Relaxed surfaces of NbAsO5 (P4/n)

Miller indices refer to the conventional cell with roughly a = 6.5 Å, c = 4.1 Å. A slab's termination, or an adsorbate's site, needn't be the most stable one. Unless it was free, the lattice is the bulk crystal's, which may come from another functional.

A (001) slab (6 As, 6 Nb and 30 O atoms), relaxed in r2SCAN+rVV10:
42
Lattice="6.5175 0 0 0 6.5175 0 0 0 28.8091" pbc="T T F"
O 4.888 4.888 7.232
Nb 4.888 4.888 8.914
O 5.286 0.328 9.232
O 4.49 2.931 9.232
O 0.328 4.49 9.232
O 2.931 5.286 9.232
As 4.888 1.629 10.186
As 1.629 4.888 10.186
O 3.53 1.269 11.136
O 6.246 1.989 11.136
O 1.989 3.53 11.136
O 1.269 6.246 11.136
O 4.888 4.888 11.404
Nb 1.629 1.629 11.577
Nb 4.888 4.888 13.143
O 1.629 1.629 13.316
O 5.261 0.316 13.43
O 4.515 2.943 13.43
O 0.316 4.515 13.43
O 2.943 5.261 13.43
As 4.888 1.629 14.405
As 1.629 4.888 14.405
O 3.574 1.256 15.379
O 6.202 2.003 15.379
O 2.003 3.574 15.379
O 1.256 6.202 15.379
O 4.888 4.888 15.493
Nb 1.629 1.629 15.666
Nb 4.888 4.888 17.233
O 1.629 1.629 17.405
O 5.248 0.271 17.673
O 4.528 2.988 17.673
O 0.271 4.528 17.673
O 2.988 5.248 17.673
As 4.888 1.629 18.623
As 1.629 4.888 18.623
O 3.587 1.231 19.577
O 6.189 2.027 19.577
O 2.027 3.587 19.577
O 1.231 6.189 19.577
Nb 1.629 1.629 19.896
O 1.629 1.629 21.577

A (001) slab (10 As, 10 Nb and 50 O atoms), relaxed in r2SCAN+rVV10 with the first 26 atoms held:
70
Lattice="6.5175 0 0 0 6.5175 0 0 0 36.9011" pbc="T T F"
O 3.566 1.234 15.357
O 6.21 2.025 15.357
O 2.025 3.566 15.357
O 1.234 6.21 15.357
O 4.888 4.888 15.482
Nb 1.629 1.629 15.603
Nb 4.888 4.888 17.252
O 1.629 1.629 17.373
O 5.283 0.307 17.498
O 4.493 2.952 17.498
O 0.307 4.493 17.498
O 2.952 5.283 17.498
As 4.888 1.629 18.451
As 1.629 4.888 18.451
O 3.566 1.234 19.403
O 6.21 2.025 19.403
O 2.025 3.566 19.403
O 1.234 6.21 19.403
O 4.888 4.888 19.528
Nb 1.629 1.629 19.649
Nb 4.888 4.888 21.298
O 1.629 1.629 21.419
O 5.283 0.307 21.544
O 4.493 2.952 21.544
O 0.307 4.493 21.544
O 2.952 5.283 21.544
O 4.888 4.888 7.255
Nb 4.888 4.888 8.937
O 5.29 0.329 9.246
O 4.486 2.93 9.246
O 0.329 4.486 9.246
O 2.93 5.29 9.246
As 4.888 1.629 10.198
As 1.629 4.888 10.198
O 3.527 1.266 11.144
O 6.249 1.993 11.144
O 1.993 3.527 11.144
O 1.266 6.249 11.144
O 4.888 4.888 11.428
Nb 1.629 1.629 11.58
Nb 4.888 4.888 13.173
O 1.629 1.629 13.325
O 5.278 0.321 13.426
O 4.498 2.938 13.426
O 0.321 4.498 13.426
O 2.938 5.278 13.426
As 4.888 1.629 14.398
As 1.629 4.888 14.398
As 4.888 1.629 22.503
As 1.629 4.888 22.503
O 3.58 1.239 23.475
O 6.197 2.019 23.475
O 2.019 3.58 23.475
O 1.239 6.197 23.475
O 4.888 4.888 23.577
Nb 1.629 1.629 23.728
Nb 4.888 4.888 25.321
O 1.629 1.629 25.473
O 5.252 0.268 25.757
O 4.525 2.991 25.757
O 0.268 4.525 25.757
O 2.991 5.252 25.757
As 4.888 1.629 26.703
As 1.629 4.888 26.703
O 3.588 1.228 27.655
O 6.189 2.031 27.655
O 2.031 3.588 27.655
O 1.228 6.189 27.655
Nb 1.629 1.629 27.964
O 1.629 1.629 29.646
